Relaxed point defects in CdIn2GeN4 (Pmn21)

Each is one defect in a periodic cell, named by the atoms that it adds and removes. Nearby atoms may have rearranged, and its site needn't be the most stable one. Unless it was free, the lattice is the bulk crystal's, which may come from another functional.

One N vacancy (Cd8Ge8In16N31, charge +3), relaxed in r2SCAN:
63
Lattice="6.9923 5.8776 -5.5826 6.9923 -5.8776 -5.5826 -6.9923 5.8776 -5.5826" pbc="T T T"
N 5.472 3.966 -14.539
N 8.532 3.967 -14.55
Ge 7.01 4.825 -13.899
Cd 3.535 4.956 -13.907
N 7.016 4.747 -12.028
N 5.029 1.917 -11.755
N 8.944 1.901 -11.769
N 1.95 7.803 -11.77
N 1.952 1.928 -11.712
N 3.529 5.15 -11.66
In 1.79 4.027 -11.176
Ge 3.506 1.033 -11.133
Cd 6.97 0.968 -11.147
Ge 10.489 1.067 -11.117
In 8.741 3.931 -11.092
In 5.226 3.95 -11.114
Cd 0.054 6.824 -11.124
Ge 3.471 6.941 -11.113
In 1.757 9.844 -11.118
N 10.477 1.137 -9.257
N 3.492 7.022 -9.252
N 3.513 1.125 -9.249
N 5.456 -1.921 -8.96
N -1.536 3.967 -8.986
N 1.548 4.003 -8.991
N 5.466 3.957 -8.973
N 8.535 3.955 -8.961
N 8.532 -1.923 -8.934
N 6.993 0.738 -8.883
N -0.011 6.629 -8.86
N -0.042 0.75 -8.843
In 1.661 1.93 -8.758
Cd 3.491 -0.96 -8.366
In 5.275 1.913 -8.365
Cd 3.523 4.944 -8.361
Ge 6.967 -1.04 -8.314
In -1.773 1.93 -8.328
In 8.72 1.903 -8.332
Ge -0.01 4.834 -8.343
Ge 7.001 4.813 -8.324
Cd -3.503 4.883 -8.308
In -1.701 7.819 -8.293
In 1.739 7.792 -8.335
N 6.986 -1.12 -6.452
N -0.007 4.682 -6.471
N 6.987 4.718 -6.461
N 5.028 -3.985 -6.199
N 4.992 1.944 -6.206
N -2.005 1.956 -6.194
N 3.497 -0.789 -6.082
N -3.501 5.127 -6.072
N 3.52 5.131 -6.091
Cd 6.954 -4.976 -5.596
In 5.281 -1.984 -5.543
Cd -0.273 0.82 -5.48
In -1.782 3.975 -5.513
In 5.241 3.987 -5.509
Ge 3.833 0.837 -5.379
In 1.729 4.301 -5.417
N 3.499 1.149 -3.632
N 0.01 0.747 -3.286
In -1.748 1.913 -2.755
In 1.71 1.906 -2.708

One N vacancy (Cd8Ge8In16N31, charge -3), loosely relaxed in r2SCAN:
63
Lattice="6.9923 5.8776 -5.5826 6.9923 -5.8776 -5.5826 -6.9923 5.8776 -5.5826" pbc="T T T"
N 5.479 3.98 -14.54
N 8.528 3.959 -14.54
Cd 3.494 4.924 -13.931
Ge 7.009 4.858 -13.893
N 7.032 4.862 -12.009
N 1.97 1.916 -11.803
N 8.955 1.914 -11.754
N 5.025 1.98 -11.783
N 1.943 7.799 -11.755
N 3.483 5.137 -11.648
Cd 0.038 0.94 -11.127
Cd 6.974 1.007 -11.112
Ge 10.446 0.965 -11.113
Ge 3.5 1.077 -11.119
In 1.778 3.927 -11.078
In 5.254 4.03 -11.129
In 8.785 3.984 -11.121
Cd 0.033 6.756 -11.135
Ge 3.47 6.929 -11.108
In 1.752 9.852 -11.115
N 10.498 1.138 -9.25
N 3.487 1.178 -9.253
N 3.486 7.014 -9.237
N 5.47 -1.926 -8.986
N -1.533 3.947 -8.956
N 5.458 3.983 -8.978
N 8.525 3.953 -8.969
N 8.544 -1.886 -8.942
N 0.05 0.764 -8.871
N 1.518 3.929 -8.925
N 0.003 6.632 -8.884
N 7.002 0.742 -8.846
Cd 3.513 -0.926 -8.358
In -1.757 7.782 -8.365
Ge 6.999 -1.057 -8.307
In -1.707 1.894 -8.329
In 5.269 1.924 -8.343
In 8.736 1.906 -8.323
Ge -0.011 4.846 -8.309
Ge 6.995 4.834 -8.322
Cd 3.471 4.917 -8.316
In 1.722 7.787 -8.319
In 1.768 1.897 -8.072
N 6.975 4.73 -6.453
N -0.08 4.882 -6.456
N 6.998 -1.21 -6.443
N 5.007 -4.074 -6.192
N -2.04 1.94 -6.202
N 5.166 1.901 -6.19
N 3.576 -0.847 -6.084
N -3.52 5.153 -6.093
N 3.371 5.014 -6.026
Ge 3.515 1.047 -5.737
Cd 0.071 1.176 -5.576
In -1.788 3.984 -5.562
In 5.252 -2.01 -5.519
In 1.537 3.745 -5.544
In 5.202 3.947 -5.533
N 3.489 1.167 -3.799
N 0.012 0.743 -3.301
Cd 3.502 -0.894 -2.804
In -1.725 1.899 -2.757
In 1.758 1.92 -2.79

One N vacancy (Cd8Ge8In16N31, charge +1), relaxed in r2SCAN:
63
Lattice="6.9923 5.8776 -5.5826 6.9923 -5.8776 -5.5826 -6.9923 5.8776 -5.5826" pbc="T T T"
N 5.451 3.975 -14.565
N 8.533 3.974 -14.566
Ge 6.992 4.732 -13.879
Cd 3.475 4.942 -13.927
N 6.992 4.72 -12.035
N 5.017 1.922 -11.756
N 8.965 1.921 -11.756
N 1.968 7.793 -11.766
N 1.945 1.909 -11.746
N 3.495 5.124 -11.657
Cd -0.001 6.818 -11.15
Cd 6.991 0.941 -11.136
Cd -0.002 0.966 -11.14
Ge 3.487 1.041 -11.109
Ge 10.495 1.04 -11.11
In 1.758 3.975 -11.125
In 5.212 3.965 -11.101
In 8.771 3.964 -11.1
Ge 3.503 6.922 -11.132
In 1.774 9.839 -11.144
N 3.5 7.027 -9.258
N 3.447 1.153 -9.238
N 10.535 1.153 -9.239
N 5.458 -1.92 -8.982
N 8.525 -1.92 -8.983
N -1.524 3.968 -8.975
N 1.521 3.968 -8.974
N 5.457 3.96 -8.957
N 8.525 3.96 -8.956
N 6.991 0.757 -8.865
N -0.001 6.649 -8.869
In -1.648 1.899 -8.364
In 1.642 1.896 -8.365
Cd 3.49 4.932 -8.351
Ge 6.991 -1.047 -8.335
Cd 3.516 -0.936 -8.344
In 5.239 1.906 -8.331
In 8.742 1.906 -8.332
Ge -0.001 4.85 -8.323
Ge 6.991 4.832 -8.31
Cd -3.493 4.931 -8.35
In -1.75 7.776 -8.323
In 1.747 7.776 -8.323
N 6.991 -1.147 -6.467
N -0.002 4.743 -6.462
N 6.991 4.758 -6.431
N 5.045 -3.968 -6.163
N -1.944 1.899 -6.214
N 1.942 1.899 -6.214
N 5.022 1.915 -6.182
N 3.495 -0.754 -6.074
N -3.489 5.127 -6.075
N 3.487 5.127 -6.076
In -1.757 3.956 -5.554
In 1.755 3.956 -5.555
In 5.217 3.962 -5.562
In 5.233 -1.902 -5.544
Cd -0.001 0.942 -5.518
Ge 3.487 1.045 -5.549
N 3.489 1.148 -3.674
N -0.001 0.747 -3.267
In -1.733 1.914 -2.744
In 1.729 1.914 -2.744

One N vacancy (Cd8Ge8In16N31, charge -1), loosely relaxed in r2SCAN:
63
Lattice="6.9923 5.8776 -5.5826 6.9923 -5.8776 -5.5826 -6.9923 5.8776 -5.5826" pbc="T T T"
N 5.461 3.965 -14.566
N 8.525 3.965 -14.567
Ge 6.994 4.831 -13.914
Cd 3.501 4.937 -13.932
N 6.992 4.725 -12.046
N 1.989 1.901 -11.762
N 5.081 1.88 -11.762
N 8.907 1.881 -11.766
N 1.979 7.798 -11.754
N 3.546 5.158 -11.662
Cd 6.996 0.808 -11.135
Cd -0.001 0.959 -11.135
Ge 3.524 1.035 -11.116
Ge 10.462 1.033 -11.12
In 5.243 3.947 -11.116
In 8.743 3.947 -11.118
In 1.792 3.977 -11.147
Cd -0.001 6.822 -11.133
Ge 3.533 6.961 -11.116
In 1.798 9.849 -11.131
N 3.503 1.147 -9.251
N 10.48 1.143 -9.254
N 3.506 7.026 -9.25
N -1.559 3.953 -9.019
N 1.539 3.96 -9.002
N 5.46 3.955 -8.964
N 8.522 3.953 -8.966
N 5.458 -1.917 -8.936
N 8.534 -1.918 -8.919
N 0.001 0.75 -8.862
N -0.003 6.617 -8.855
N 6.992 0.748 -8.847
Cd 3.495 -0.942 -8.358
Cd -3.493 4.929 -8.358
Cd 3.487 4.929 -8.357
In 1.731 7.79 -8.351
Ge 6.994 -1.047 -8.289
In -1.738 1.92 -8.347
In 1.737 1.923 -8.342
In 5.26 1.906 -8.317
In 8.726 1.905 -8.319
Ge -0.017 4.799 -8.325
Ge 6.992 4.826 -8.319
In -1.733 7.792 -8.347
N 6.99 -1.143 -6.431
N 6.995 4.736 -6.444
N 5.004 -3.979 -6.187
N 5.013 1.922 -6.17
N -1.93 1.989 -6.187
N 1.931 1.993 -6.181
N 3.441 -0.715 -6.089
N -3.423 5.109 -6.07
N 3.428 5.108 -6.07
In 5.192 -1.902 -5.576
Cd 0.001 0.934 -5.568
Ge 3.459 1.084 -5.533
In -1.589 4.047 -5.532
In 1.602 4.049 -5.511
In 5.199 3.973 -5.547
N 3.486 1.147 -3.666
N 0.001 0.736 -3.295
In -1.725 1.907 -2.748
In 1.727 1.905 -2.741

One N vacancy (Cd8Ge8In16N31, charge +2, atomic moments summing to 0.6 μB), relaxed in r2SCAN:
63
Lattice="6.9923 5.8776 -5.5826 6.9923 -5.8776 -5.5826 -6.9923 5.8776 -5.5826" pbc="T T T"
N 8.527 3.967 -14.551
N 5.468 3.972 -14.542
Ge 7.005 4.831 -13.897
Cd 3.499 4.94 -13.934
N 7.013 4.765 -12.025
N 8.943 1.906 -11.773
N 1.957 7.805 -11.764
N 1.955 1.926 -11.735
N 5.036 1.919 -11.743
N 3.508 5.139 -11.668
Cd -0.016 0.938 -11.144
Cd 6.996 0.935 -11.135
Ge 10.467 1.036 -11.117
Ge 3.495 1.053 -11.113
In 8.744 3.938 -11.101
In 1.778 3.993 -11.141
In 5.23 3.971 -11.119
Cd 0.039 6.806 -11.135
Ge 3.484 6.931 -11.117
In 1.757 9.851 -11.12
N 10.477 1.136 -9.256
N 3.494 7.021 -9.253
N 3.5 1.148 -9.231
N 5.451 -1.922 -8.966
N 8.525 -1.938 -8.978
N -1.542 3.968 -8.989
N 1.538 3.991 -8.973
N 5.467 3.966 -8.974
N 8.534 3.957 -8.963
N 6.996 0.739 -8.871
N -0.012 6.631 -8.866
N -0.015 0.76 -8.837
In 1.696 1.938 -8.49
Cd 3.493 -0.952 -8.365
In 5.28 1.918 -8.359
Cd 3.517 4.947 -8.351
Ge 6.98 -1.052 -8.332
In -1.766 1.924 -8.337
In 8.723 1.904 -8.328
Ge -0.016 4.837 -8.339
Ge 7.001 4.827 -8.33
Cd -3.501 4.906 -8.321
In -1.709 7.816 -8.296
In 1.736 7.792 -8.34
N 6.989 -1.145 -6.463
N -0.007 4.705 -6.468
N 6.992 4.746 -6.462
N 5.013 -3.99 -6.19
N -1.985 1.944 -6.193
N 5.024 1.939 -6.195
N 3.483 -0.759 -6.082
N -3.502 5.14 -6.066
N 3.491 5.101 -6.078
In 5.251 -1.957 -5.55
Cd -0.127 0.907 -5.533
In -1.784 3.977 -5.525
In 1.742 4.015 -5.525
In 5.245 3.993 -5.523
Ge 3.687 0.944 -5.445
N 3.5 1.152 -3.64
N 0.015 0.753 -3.304
In -1.74 1.907 -2.754
In 1.719 1.908 -2.709

One Cd vacancy (Cd7Ge8In16N32, charge -2), relaxed in r2SCAN:
63
Lattice="6.9923 5.8776 -5.5826 6.9923 -5.8776 -5.5826 -6.9923 5.8776 -5.5826" pbc="T T T"
N 5.456 3.963 -14.544
N 8.529 3.962 -14.543
Ge 6.992 4.85 -13.898
Cd 3.476 4.927 -13.93
N 6.992 4.695 -12.026
N 5.083 1.897 -11.769
N 8.899 1.896 -11.768
N 2.056 1.955 -11.769
N 3.477 5.137 -11.655
N 1.972 7.833 -11.73
Cd 6.991 0.92 -11.115
Ge 3.519 1.063 -11.129
Ge 10.464 1.063 -11.129
In 1.744 3.928 -11.127
In 5.213 3.954 -11.142
In 8.771 3.953 -11.142
Cd -0.001 6.851 -11.145
Ge 3.503 6.936 -11.117
In 1.729 9.94 -11.115
N 3.53 1.137 -9.251
N 10.454 1.136 -9.25
N 3.518 7.028 -9.246
N 5.471 -1.945 -8.97
N 8.513 -1.944 -8.97
N -1.535 3.963 -8.972
N 1.535 3.963 -8.971
N 5.446 3.957 -9.004
N 8.538 3.957 -9.004
N 0 6.621 -8.868
N 0 0.734 -8.798
N 6.992 0.753 -8.839
In -1.71 1.876 -8.415
In 1.709 1.876 -8.415
Cd -3.496 4.934 -8.351
Cd 3.496 4.934 -8.351
Ge 6.992 -1.052 -8.323
Cd 3.516 -0.95 -8.348
In 5.258 1.934 -8.296
In 8.725 1.934 -8.295
Ge 0 4.824 -8.324
Ge 6.992 4.814 -8.336
In -1.742 7.789 -8.342
In 1.741 7.788 -8.341
N 6.992 -1.121 -6.453
N 6.991 4.601 -6.528
N -0.001 4.714 -6.454
N 4.935 -3.923 -6.187
N -1.969 1.909 -6.226
N 1.968 1.91 -6.226
N 3.513 -0.741 -6.072
N 5.019 1.955 -6.148
N -3.471 5.132 -6.074
N 3.47 5.131 -6.074
Cd -0.001 0.933 -5.605
In 5.246 -1.949 -5.545
Ge 3.489 1.058 -5.535
In -1.766 3.932 -5.541
In 1.764 3.933 -5.541
In 5.262 4.062 -5.533
N 3.474 1.15 -3.663
N 0 0.726 -3.337
In -1.698 1.87 -2.674
In 1.697 1.87 -2.675

One Cd vacancy (Cd7Ge8In16N32, charge -1, atomic moments summing to 0.7 μB), loosely relaxed in r2SCAN:
63
Lattice="6.9923 5.8776 -5.5826 6.9923 -5.8776 -5.5826 -6.9923 5.8776 -5.5826" pbc="T T T"
N 5.456 3.964 -14.545
N 8.528 3.964 -14.544
Cd 3.482 4.926 -13.928
Ge 6.992 4.854 -13.908
N 6.991 4.694 -12.036
N 5.066 1.911 -11.778
N 8.915 1.911 -11.777
N 2.125 1.991 -11.808
N 3.48 5.132 -11.655
N 1.968 7.829 -11.73
Cd 6.99 0.915 -11.117
Ge 3.543 1.031 -11.106
Ge 10.438 1.032 -11.105
In 1.744 3.958 -11.11
In 5.221 3.968 -11.137
In 8.761 3.968 -11.136
Cd 0 6.849 -11.143
Ge 3.496 6.933 -11.116
In 1.724 9.928 -11.114
N 3.527 1.138 -9.241
N 10.457 1.139 -9.241
N 3.509 7.02 -9.244
N 5.469 -1.943 -8.965
N 8.517 -1.944 -8.965
N -1.535 3.955 -8.965
N 1.536 3.956 -8.965
N 5.448 3.957 -9.001
N 8.537 3.958 -9
N 0 6.615 -8.865
N 0 0.741 -8.813
N 6.993 0.75 -8.847
In -1.707 1.873 -8.394
In 1.707 1.874 -8.395
In -1.734 7.791 -8.355
In 1.733 7.791 -8.355
Ge 6.993 -1.053 -8.323
Cd 3.51 -0.952 -8.346
In 5.264 1.935 -8.293
In 8.721 1.935 -8.292
Ge 0 4.819 -8.319
Ge 6.993 4.811 -8.335
Cd -3.497 4.927 -8.347
Cd 3.497 4.927 -8.348
N 6.992 -1.128 -6.453
N 6.992 4.629 -6.519
N -0.001 4.717 -6.448
N 4.86 -3.883 -6.227
N -1.97 1.901 -6.215
N 1.969 1.903 -6.215
N 3.509 -0.745 -6.072
N 5.024 1.951 -6.148
N -3.473 5.121 -6.071
N 3.472 5.121 -6.071
Cd -0.001 0.928 -5.615
In 5.247 -1.915 -5.527
Ge 3.495 1.057 -5.533
In -1.764 3.925 -5.538
In 1.763 3.926 -5.538
In 5.268 4.051 -5.532
N 3.482 1.142 -3.661
N 0 0.724 -3.336
In -1.7 1.868 -2.72
In 1.7 1.868 -2.718

One Ge vacancy (Cd8Ge7In16N32, charge -4), relaxed in r2SCAN:
63
Lattice="6.9923 5.8776 -5.5826 6.9923 -5.8776 -5.5826 -6.9923 5.8776 -5.5826" pbc="T T T"
N 5.438 4.006 -14.54
N 8.548 4.005 -14.539
Ge 6.993 4.836 -13.905
Cd 3.47 4.911 -13.926
N 6.993 4.713 -12.029
N 1.946 1.888 -11.777
N 4.991 1.944 -11.762
N 8.993 1.944 -11.762
N 1.989 7.811 -11.797
N 3.486 5.15 -11.677
Cd 6.992 0.916 -11.203
Cd 0 0.939 -11.112
Ge 3.483 1.037 -11.109
Ge 10.502 1.037 -11.109
In 5.197 3.979 -11.122
In 8.789 3.978 -11.121
Cd 0 6.786 -11.099
Ge 3.506 6.936 -11.124
In 1.767 9.829 -11.098
In 1.741 3.967 -11.044
N 3.503 7.058 -9.257
N 3.52 1.076 -9.246
N 10.466 1.076 -9.245
N 5.456 -1.936 -8.965
N 8.529 -1.935 -8.965
N -1.73 3.892 -8.997
N 1.731 3.893 -8.997
N 5.475 3.968 -8.981
N 8.511 3.969 -8.98
N 0 6.795 -8.952
N 0.001 0.75 -8.841
N 6.992 0.763 -8.843
In 5.246 1.917 -8.353
In 8.739 1.917 -8.354
Ge 6.993 -1.054 -8.34
Cd 3.522 -0.966 -8.343
In -1.739 1.957 -8.345
In 1.74 1.957 -8.346
Ge 6.993 4.825 -8.322
Cd -3.464 4.944 -8.341
Cd 3.466 4.944 -8.341
In -1.688 7.763 -8.342
In 1.688 7.762 -8.342
N 6.993 -1.165 -6.476
N 6.992 4.717 -6.45
N -0.001 4.78 -6.358
N 5.046 -3.989 -6.193
N -1.948 1.901 -6.173
N 1.947 1.901 -6.174
N 5.003 1.933 -6.215
N 3.506 -0.728 -6.095
N -3.517 5.122 -6.064
N 3.517 5.122 -6.064
Cd 0 0.95 -5.571
In -1.715 3.99 -5.595
In 1.715 3.99 -5.596
In 5.252 -1.91 -5.462
Ge 3.486 1.059 -5.541
In 5.226 3.952 -5.516
N 3.49 1.18 -3.675
N 0 0.74 -3.284
In -1.735 1.913 -2.745
In 1.735 1.913 -2.746

One Ge vacancy (Cd8Ge7In16N32, charge -3, atomic moments summing to 0.7 μB), loosely relaxed in r2SCAN:
63
Lattice="6.9923 5.8776 -5.5826 6.9923 -5.8776 -5.5826 -6.9923 5.8776 -5.5826" pbc="T T T"
N 5.455 3.956 -14.54
N 8.53 3.957 -14.539
Ge 6.992 4.823 -13.893
Cd 3.478 4.911 -13.938
N 6.992 4.704 -12.023
N 1.947 1.887 -11.784
N 1.972 7.795 -11.776
N 4.991 1.935 -11.735
N 8.993 1.936 -11.734
N 3.496 5.149 -11.691
Cd 0.001 0.936 -11.116
Cd 6.992 0.922 -11.147
Ge 3.468 1.032 -11.096
Ge 10.515 1.031 -11.097
In 1.758 3.958 -11.058
In 5.197 3.983 -11.106
In 8.785 3.984 -11.106
Ge 3.511 6.932 -11.129
In 1.768 9.826 -11.104
N 3.521 7.036 -9.259
N 3.493 1.084 -9.233
N 10.492 1.085 -9.234
N 5.457 -1.936 -8.979
N 8.529 -1.935 -8.979
N -1.696 3.938 -9
N 1.704 3.938 -9.007
N 5.476 3.955 -8.97
N 8.512 3.955 -8.969
N 0 6.968 -9.019
N 0.001 0.734 -8.844
N 6.992 0.76 -8.818
Cd 3.516 -0.967 -8.355
Ge 6.992 -1.064 -8.344
In 5.233 1.909 -8.346
In 8.749 1.907 -8.345
In -1.718 1.987 -8.346
In 1.718 1.992 -8.349
Ge 6.994 4.815 -8.318
Cd -3.475 4.923 -8.334
Cd 3.476 4.924 -8.335
In -1.785 7.774 -8.287
In 1.786 7.775 -8.287
N 6.993 -1.193 -6.48
N 6.993 4.712 -6.445
N -0.001 4.823 -6.415
N 5.045 -3.989 -6.198
N -1.95 1.915 -6.178
N 1.949 1.913 -6.179
N 5.021 1.917 -6.194
N 3.497 -0.73 -6.107
N -3.519 5.119 -6.055
N 3.518 5.119 -6.055
Cd -0.001 0.948 -5.577
Cd 6.992 0.872 -5.616
In -1.701 4.006 -5.606
In 1.7 4.004 -5.607
In 5.237 -1.918 -5.474
Ge 3.481 1.054 -5.548
In 5.225 3.948 -5.522
N 3.473 1.157 -3.679
N 0 0.727 -3.293
In -1.718 1.912 -2.752
In 1.719 1.91 -2.754

One In vacancy (Cd8Ge8In15N32, charge -3), loosely relaxed in r2SCAN:
63
Lattice="6.9923 5.8776 -5.5826 6.9923 -5.8776 -5.5826 -6.9923 5.8776 -5.5826" pbc="T T T"
N 5.404 3.917 -14.56
N 8.485 3.92 -14.553
Ge 6.943 4.827 -13.935
N 6.972 4.681 -12.054
N 2.007 1.914 -11.862
N 5.059 1.918 -11.764
N 8.972 1.914 -11.761
N 1.967 7.791 -11.757
N 3.485 5.121 -11.664
Cd 6.997 0.944 -11.106
Cd 0.107 0.965 -11.054
Ge 3.513 1.047 -11.103
Ge 10.515 1.054 -11.106
In 5.214 3.96 -11.111
In 8.752 3.973 -11.136
Cd 0.003 6.793 -11.137
Ge 3.508 6.917 -11.118
In 1.766 9.844 -11.107
In 1.762 3.89 -11.031
N 3.49 1.182 -9.295
N 3.517 7.033 -9.251
N 10.5 1.19 -9.24
N 8.514 -1.878 -9.022
N -1.52 3.965 -8.986
N 5.465 3.968 -8.962
N 8.515 3.962 -8.983
N 1.551 4.068 -8.962
N 5.426 -1.887 -8.942
N -0.049 0.676 -8.889
N -0.017 6.662 -8.864
N 6.988 0.771 -8.828
Cd 10.467 -0.925 -8.361
Ge 0.031 4.839 -8.35
Ge 6.991 -1.04 -8.324
Cd 3.348 -0.765 -8.347
In -1.632 1.904 -8.348
In 5.172 1.904 -8.339
In 8.727 1.92 -8.324
Ge 6.989 4.849 -8.326
Cd -3.48 4.888 -8.338
Cd 3.47 4.884 -8.35
In -1.738 7.777 -8.309
In 1.739 7.764 -8.334
N 7.017 -1.168 -6.457
N 7.001 4.735 -6.458
N -0.023 4.768 -6.462
N 5.06 -3.968 -6.179
N -1.964 1.925 -6.187
N 5.041 1.904 -6.172
N 3.501 -0.755 -6.066
N -3.497 5.108 -6.088
N 3.514 5.142 -6.065
N 1.959 1.901 -5.974
Cd 0.045 0.945 -5.689
In 5.236 -1.912 -5.554
In 1.763 3.93 -5.645
Ge 3.484 1.054 -5.504
In -1.762 3.972 -5.514
In 5.235 3.961 -5.54
N 3.539 1.07 -3.621
N -0.008 0.75 -3.318
In 1.747 1.928 -2.852
In -1.717 1.924 -2.749

One In vacancy (Cd8Ge8In15N32, charge -2, atomic moments summing to 0.7 μB), loosely relaxed in r2SCAN:
63
Lattice="6.9923 5.8776 -5.5826 6.9923 -5.8776 -5.5826 -6.9923 5.8776 -5.5826" pbc="T T T"
N 5.433 3.902 -14.558
N 8.497 3.934 -14.559
Ge 6.957 4.833 -13.933
Cd 3.496 4.942 -13.946
N 6.982 4.694 -12.057
N 2.001 1.897 -11.866
N 5.062 1.911 -11.776
N 8.962 1.913 -11.758
N 1.964 7.787 -11.752
N 3.496 5.116 -11.658
Cd -0.004 6.805 -11.15
Cd 6.997 0.941 -11.099
Cd 0.091 0.956 -11.072
Ge 3.516 1.048 -11.106
Ge 10.506 1.055 -11.105
In 1.776 3.885 -11.138
In 5.232 3.951 -11.12
In 8.754 3.975 -11.133
Ge 3.5 6.914 -11.112
In 1.765 9.845 -11.113
N 3.492 1.201 -9.299
N 10.48 1.171 -9.239
N 3.508 7.017 -9.24
N 8.518 -1.88 -8.984
N -1.523 3.94 -8.983
N 5.474 3.961 -8.972
N 8.519 3.958 -8.982
N 1.569 4.196 -9.032
N 5.417 -1.885 -8.935
N -0.1 0.675 -8.917
N 0.02 6.626 -8.871
N 6.982 0.767 -8.829
Ge 6.983 -1.039 -8.319
Cd 3.35 -0.748 -8.346
In -1.675 1.883 -8.333
In 5.18 1.906 -8.337
In 8.718 1.915 -8.322
Ge -0.03 4.835 -8.31
Ge 6.995 4.845 -8.329
Cd -3.49 4.887 -8.333
Cd 3.539 4.913 -8.33
In -1.724 7.764 -8.316
In 1.748 7.79 -8.324
N 7.002 4.73 -6.463
N 7.004 -1.161 -6.449
N -0.017 4.743 -6.446
N 5.051 -3.967 -6.179
N -1.973 1.92 -6.176
N 5.036 1.911 -6.173
N 3.497 -0.751 -6.069
N -3.494 5.112 -6.083
N 3.512 5.14 -6.065
N 1.951 1.915 -5.935
Cd 0.037 0.948 -5.685
In 5.224 -1.915 -5.557
In 1.775 3.942 -5.59
Ge 3.486 1.054 -5.507
In -1.773 3.962 -5.501
In 5.243 3.963 -5.536
N 3.555 1.062 -3.623
N -0.012 0.747 -3.317
In 1.75 1.909 -2.871
In -1.715 1.925 -2.747

One interstitial N atom (Cd8Ge8In16N33, charge +1, atomic moments summing to 1.4 μB), loosely relaxed in r2SCAN:
65
Lattice="6.9923 5.8776 -5.5826 6.9923 -5.8776 -5.5826 -6.9923 5.8776 -5.5826" pbc="T T T"
N 5.441 3.959 -14.532
N 8.511 3.969 -14.538
Ge 6.977 4.816 -13.867
Cd 3.48 4.938 -13.913
N 2.268 1.742 -12.044
N 6.97 4.699 -12.008
N 5.119 1.894 -11.75
N 8.932 1.923 -11.752
N 1.959 7.793 -11.736
N 3.489 5.136 -11.636
N 1.341 2.185 -11.26
Ge 3.725 0.905 -11.077
Cd 7.047 0.936 -11.096
Ge 10.443 1.061 -11.087
In 5.208 3.952 -11.094
In 8.741 3.959 -11.097
Cd -0.05 6.917 -11.119
Ge 3.501 6.943 -11.088
In 1.765 9.842 -11.096
In 1.667 4.324 -10.959
N 3.498 1.139 -9.262
N 10.473 1.153 -9.22
N 3.49 7.039 -9.225
N 8.513 -1.889 -8.971
N -1.522 3.963 -8.955
N 5.453 3.966 -8.956
N 5.455 -1.906 -8.927
N 1.556 4.039 -8.857
N 8.528 3.97 -8.946
N -0.01 6.64 -8.853
N -0.034 0.74 -8.79
N 6.989 0.77 -8.845
In 1.706 1.935 -8.384
Cd 3.477 -0.954 -8.319
Ge 6.983 -1.018 -8.305
In -1.762 1.932 -8.295
In 5.258 1.923 -8.325
In 8.72 1.923 -8.298
Ge 6.99 4.828 -8.312
Cd -3.493 4.931 -8.344
Ge -0.023 4.86 -8.267
Cd 3.543 4.973 -8.288
In -1.74 7.79 -8.325
In 1.722 7.797 -8.315
N 6.934 -1.05 -6.437
N -0.019 4.746 -6.411
N 6.98 4.686 -6.441
N 4.958 -3.934 -6.173
N -1.958 1.897 -6.157
N 1.947 1.916 -6.192
N 4.998 1.92 -6.198
N 3.477 -0.765 -6.069
N -3.439 5.043 -6.06
N 3.499 5.142 -6.033
Cd -0.01 0.908 -5.593
Ge 3.483 1.03 -5.562
In 1.765 3.98 -5.566
In 5.218 -1.903 -5.518
In -1.72 3.905 -5.484
In 5.192 3.927 -5.512
Cd 6.635 -5.136 -5.422
N 3.513 1.128 -3.694
N -0.035 0.743 -3.279
In 1.694 1.913 -3.002
In -1.744 1.926 -2.722

One interstitial N atom (Cd8Ge8In16N33, charge +3), loosely relaxed in r2SCAN:
65
Lattice="6.9923 5.8776 -5.5826 6.9923 -5.8776 -5.5826 -6.9923 5.8776 -5.5826" pbc="T T T"
N 5.45 3.977 -14.584
N 8.535 3.979 -14.58
Ge 6.991 4.789 -13.908
N 6.989 4.709 -12.05
N 1.964 1.87 -11.801
N 5.027 1.919 -11.776
N 8.954 1.918 -11.777
N 1.95 7.785 -11.755
N 3.532 5.142 -11.678
In 1.831 3.942 -11.415
Cd -0.001 0.929 -11.125
Ge 3.508 1.046 -11.143
Ge 10.473 1.046 -11.144
Cd 6.99 1.05 -11.076
In 5.241 3.955 -11.126
In 8.737 3.954 -11.127
Cd -0.002 6.809 -11.14
Ge 3.477 6.927 -11.121
In 1.744 9.835 -11.135
N 0.013 3.316 -9.636
N 3.519 1.138 -9.276
N 10.464 1.143 -9.277
N 3.484 6.993 -9.256
N -1.101 3.826 -9.145
N 1.117 3.826 -9.127
N 5.453 -1.936 -8.951
N 5.474 3.914 -8.991
N 8.505 3.914 -8.992
N 8.532 -1.935 -8.941
N 6.992 0.749 -8.864
N 0 0.705 -8.846
N -0.001 6.736 -8.841
Cd 3.492 -0.957 -8.386
Ge 6.989 -1.035 -8.356
Cd 10.496 -0.953 -8.389
In -1.783 1.701 -8.281
In 1.785 1.699 -8.277
In 5.267 1.888 -8.314
In 8.715 1.888 -8.312
Ge 6.99 4.805 -8.336
Cd 3.719 5.028 -8.292
In -1.782 7.856 -8.323
In 1.78 7.856 -8.325
Ge 0.001 5.11 -8.08
N 6.987 -1.127 -6.49
N 6.99 4.733 -6.477
N -0.003 4.785 -6.318
N 5.025 -4.006 -6.216
N -1.968 1.925 -6.179
N 1.963 1.924 -6.174
N 5.037 1.906 -6.173
N 3.456 -0.738 -6.094
N -3.483 5.114 -6.093
N 3.477 5.114 -6.093
In 5.156 -1.935 -5.813
Cd -0.004 0.909 -5.573
In 5.243 3.957 -5.555
Ge 3.512 1.048 -5.538
In -1.794 3.951 -5.496
In 1.787 3.951 -5.491
N 3.507 1.114 -3.672
N -0.003 0.709 -3.326
In -1.706 1.882 -2.783
In 1.703 1.878 -2.786
Cd 3.264 -0.849 -2.706
